Relaxed structures from a DFT study of atomic Mo adsorbed on Mo(110) precovered with 10.7 F per nm²

They can include metastable forms and reference structures, such as a clean host or a free molecule. Learned potentials proposed many of the starting structures, and made any amorphous part.

A slab (F12Mo65), relaxed in rev-vdW-DF2 with the first 32 atoms held:
77
Lattice="10.9074 0 0 -3.6358 10.2836 0 0 0 22.5" pbc="T T F"
Mo 0 0 6
Mo 2.727 0 6
Mo 5.454 0 6
Mo 8.181 0 6
Mo -0.909 2.571 6
Mo 1.818 2.571 6
Mo 4.545 2.571 6
Mo 7.272 2.571 6
Mo -1.818 5.142 6
Mo 0.909 5.142 6
Mo 3.636 5.142 6
Mo 6.363 5.142 6
Mo -2.727 7.713 6
Mo 0 7.713 6
Mo 2.727 7.713 6
Mo 5.454 7.713 6
Mo 0.909 1.285 8.226
Mo 3.636 1.285 8.226
Mo 6.363 1.285 8.226
Mo 9.089 1.285 8.226
Mo 0 3.856 8.226
Mo 2.727 3.856 8.226
Mo 5.454 3.856 8.226
Mo 8.181 3.856 8.226
Mo -0.909 6.427 8.226
Mo 1.818 6.427 8.226
Mo 4.545 6.427 8.226
Mo 7.272 6.427 8.226
Mo -1.818 8.998 8.226
Mo 0.909 8.998 8.226
Mo 3.636 8.998 8.226
Mo 6.363 8.998 8.226
Mo 0.014 0.005 10.385
Mo 4.535 2.573 10.429
Mo 9.983 2.555 10.444
Mo 3.602 5.134 10.39
Mo 9.084 5.132 10.446
Mo -2.71 7.703 10.434
Mo 2.711 7.71 10.443
Mo 5.458 7.711 10.401
Mo 1.813 10.275 10.44
Mo 8.18 0.003 10.469
Mo 7.294 2.55 10.505
Mo 0.915 5.13 10.548
Mo 6.389 5.123 10.464
Mo 0.009 7.702 10.539
Mo -0.891 10.278 10.547
Mo 1.833 2.563 10.551
Mo 5.377 3.911 12.505
Mo 6.295 1.323 12.607
Mo -0.091 3.898 12.645
Mo 4.57 6.499 12.552
Mo 6.427 8.95 12.555
Mo 9.225 1.227 12.695
Mo 0.773 1.254 12.657
Mo -0.967 6.441 12.658
Mo 7.263 6.367 12.655
Mo 1.965 6.477 12.74
Mo -1.88 8.966 12.682
Mo 1.077 9.029 12.748
Mo 3.697 9.048 12.652
Mo 3.811 1.28 12.769
Mo 8.29 3.846 12.762
Mo 2.94 3.927 12.767
F 6.484 2.973 14.026
F 7.399 0.372 14.123
F 0.903 2.785 14.095
F 1.79 0.231 14.15
F -0.19 5.288 14.212
F 9.015 2.538 14.315
F 3.447 2.584 14.332
F 2.405 5.148 14.334
F 7.885 5.214 14.325
F 1.427 7.686 14.331
F -1.207 7.811 14.259
Mo 5.507 7.729 14.375
F 0.718 10.271 14.363

A slab (F12Mo65), relaxed in rev-vdW-DF2 with the first 32 atoms held:
77
Lattice="10.9074 0 0 -3.6358 10.2836 0 0 0 22.5" pbc="T T F"
Mo 0 0 6
Mo 2.727 0 6
Mo 5.454 0 6
Mo 8.181 0 6
Mo -0.909 2.571 6
Mo 1.818 2.571 6
Mo 4.545 2.571 6
Mo 7.272 2.571 6
Mo -1.818 5.142 6
Mo 0.909 5.142 6
Mo 3.636 5.142 6
Mo 6.363 5.142 6
Mo -2.727 7.713 6
Mo 0 7.713 6
Mo 2.727 7.713 6
Mo 5.454 7.713 6
Mo 0.909 1.285 8.226
Mo 3.636 1.285 8.226
Mo 6.363 1.285 8.226
Mo 9.089 1.285 8.226
Mo 0 3.856 8.226
Mo 2.727 3.856 8.226
Mo 5.454 3.856 8.226
Mo 8.181 3.856 8.226
Mo -0.909 6.427 8.226
Mo 1.818 6.427 8.226
Mo 4.545 6.427 8.226
Mo 7.272 6.427 8.226
Mo -1.818 8.998 8.226
Mo 0.909 8.998 8.226
Mo 3.636 8.998 8.226
Mo 6.363 8.998 8.226
Mo 0.022 0.017 10.43
Mo -0.916 2.616 10.392
Mo 1.819 2.573 10.433
Mo 4.538 2.577 10.43
Mo 7.264 2.588 10.424
Mo -2.711 7.709 10.424
Mo 0.021 7.72 10.449
Mo 2.733 7.713 10.418
Mo 5.459 7.699 10.424
Mo 4.544 10.255 10.399
Mo -0.893 10.269 10.5
Mo 1.837 10.273 10.475
Mo -1.806 5.149 10.558
Mo 0.921 5.133 10.556
Mo 3.649 5.127 10.568
Mo 6.368 5.134 10.55
Mo 9.035 1.263 12.518
Mo 0.766 1.297 12.585
Mo 3.566 1.321 12.606
Mo 6.323 1.281 12.575
Mo 6.495 8.952 12.559
Mo -0.988 6.516 12.659
Mo 4.541 6.53 12.675
Mo 7.295 6.506 12.733
Mo 1.839 6.556 12.667
Mo 1.057 8.899 12.672
Mo -1.759 8.981 12.651
Mo 3.75 8.954 12.692
Mo 0.014 3.642 12.769
Mo 2.76 3.658 12.771
Mo 5.496 3.674 12.776
Mo 8.159 3.707 12.753
F 4.882 0.465 14.05
F 2.081 0.545 14.057
F 0.421 5.931 14.084
F 3.137 6.057 14.194
F 5.858 6.119 14.228
F -0.373 8.535 14.221
F -1.34 3.856 14.309
F 8.614 6.324 14.315
F 1.442 3.611 14.352
F 4.176 3.687 14.357
F 6.871 3.74 14.371
Mo 5.326 10.07 14.412
F 3.505 9.221 14.84

A slab (F12Mo65), relaxed in rev-vdW-DF2 with the first 32 atoms held:
77
Lattice="10.9074 0 0 -3.6358 10.2836 0 0 0 22.5" pbc="T T F"
Mo 0 0 6
Mo 2.727 0 6
Mo 5.454 0 6
Mo 8.181 0 6
Mo -0.909 2.571 6
Mo 1.818 2.571 6
Mo 4.545 2.571 6
Mo 7.272 2.571 6
Mo -1.818 5.142 6
Mo 0.909 5.142 6
Mo 3.636 5.142 6
Mo 6.363 5.142 6
Mo -2.727 7.713 6
Mo 0 7.713 6
Mo 2.727 7.713 6
Mo 5.454 7.713 6
Mo 0.909 1.285 8.226
Mo 3.636 1.285 8.226
Mo 6.363 1.285 8.226
Mo 9.089 1.285 8.226
Mo 0 3.856 8.226
Mo 2.727 3.856 8.226
Mo 5.454 3.856 8.226
Mo 8.181 3.856 8.226
Mo -0.909 6.427 8.226
Mo 1.818 6.427 8.226
Mo 4.545 6.427 8.226
Mo 7.272 6.427 8.226
Mo -1.818 8.998 8.226
Mo 0.909 8.998 8.226
Mo 3.636 8.998 8.226
Mo 6.363 8.998 8.226
Mo 0.014 0.029 10.43
Mo 10.001 2.552 10.434
Mo 3.605 5.124 10.406
Mo 9.092 5.12 10.44
Mo -2.693 7.704 10.445
Mo 5.471 7.716 10.424
Mo 2.723 0.001 10.491
Mo 8.178 0.001 10.477
Mo 7.288 2.542 10.468
Mo 1.81 2.58 10.531
Mo 4.533 2.562 10.47
Mo 0.916 5.135 10.5
Mo 6.374 5.117 10.469
Mo 0.017 7.706 10.472
Mo 2.734 7.724 10.459
Mo 1.825 10.269 10.493
Mo 5.399 3.852 12.53
Mo -0.12 3.929 12.646
Mo 4.651 6.428 12.568
Mo 1.965 6.473 12.647
Mo 6.432 8.905 12.572
Mo -1.796 8.994 12.625
Mo 0.81 1.173 12.683
Mo 6.37 1.249 12.664
Mo 3.707 1.308 12.7
Mo 9.101 1.258 12.672
Mo 8.302 3.792 12.671
Mo 2.872 3.978 12.737
Mo 7.348 6.367 12.676
Mo -0.859 6.452 12.661
Mo 0.974 9.006 12.666
Mo 3.781 8.929 12.769
F 1.169 2.95 13.954
F 2.142 0.364 14.102
F 6.542 2.948 14.063
F -0.66 8.058 14.148
F 4.87 0.344 14.176
F 7.611 0.409 14.159
F 2.173 8.126 14.169
F 10.346 1.042 14.327
F 3.693 2.752 14.259
F 7.924 5.127 14.29
F -0.294 5.263 14.283
F 2.385 5.269 14.313
Mo 5.66 7.586 14.398

A slab (F12Mo64), relaxed in rev-vdW-DF2 with the first 32 atoms held:
76
Lattice="10.9074 0 0 -3.6358 10.2836 0 0 0 22.5" pbc="T T F"
Mo 0 0 6
Mo 2.727 0 6
Mo 5.454 0 6
Mo 8.181 0 6
Mo -0.909 2.571 6
Mo 1.818 2.571 6
Mo 4.545 2.571 6
Mo 7.272 2.571 6
Mo -1.818 5.142 6
Mo 0.909 5.142 6
Mo 3.636 5.142 6
Mo 6.363 5.142 6
Mo -2.727 7.713 6
Mo 0 7.713 6
Mo 2.727 7.713 6
Mo 5.454 7.713 6
Mo 0.909 1.285 8.226
Mo 3.636 1.285 8.226
Mo 6.363 1.285 8.226
Mo 9.089 1.285 8.226
Mo 0 3.856 8.226
Mo 2.727 3.856 8.226
Mo 5.454 3.856 8.226
Mo 8.181 3.856 8.226
Mo -0.909 6.427 8.226
Mo 1.818 6.427 8.226
Mo 4.545 6.427 8.226
Mo 7.272 6.427 8.226
Mo -1.818 8.998 8.226
Mo 0.909 8.998 8.226
Mo 3.636 8.998 8.226
Mo 6.363 8.998 8.226
Mo 9.992 2.545 10.445
Mo 4.533 2.583 10.426
Mo 9.09 5.128 10.439
Mo 3.617 5.158 10.414
Mo 2.711 7.712 10.441
Mo 5.456 7.704 10.422
Mo 8.181 7.694 10.421
Mo 1.803 10.278 10.435
Mo 7.27 10.264 10.415
Mo 1.843 2.555 10.54
Mo 7.299 2.552 10.505
Mo 0.928 5.128 10.54
Mo 6.402 5.126 10.457
Mo 4.53 10.282 10.463
Mo 0.008 7.701 10.558
Mo -0.896 10.279 10.56
Mo 5.387 3.929 12.506
Mo 4.575 6.497 12.519
Mo 6.435 8.917 12.532
Mo 6.298 1.325 12.599
Mo -0.053 3.877 12.611
Mo -0.955 6.45 12.603
Mo 7.243 6.385 12.604
Mo 3.695 9.03 12.571
Mo 9.248 1.201 12.713
Mo 0.783 1.257 12.687
Mo 8.311 3.852 12.745
Mo -1.954 8.948 12.711
Mo 1.074 9.025 12.746
Mo 3.83 1.288 12.766
Mo 2.964 3.916 12.798
Mo 1.999 6.491 12.806
F 6.521 2.997 14.009
F 7.484 0.354 14.063
F 0.936 2.816 14.102
F 0.135 5.42 14.063
F 1.692 0.175 14.197
F -1.163 7.802 14.229
F 3.463 2.562 14.347
F 9.048 2.557 14.295
F 7.95 5.306 14.266
F 0.624 10.242 14.348
F 2.659 5.226 14.373
F 1.535 7.754 14.365
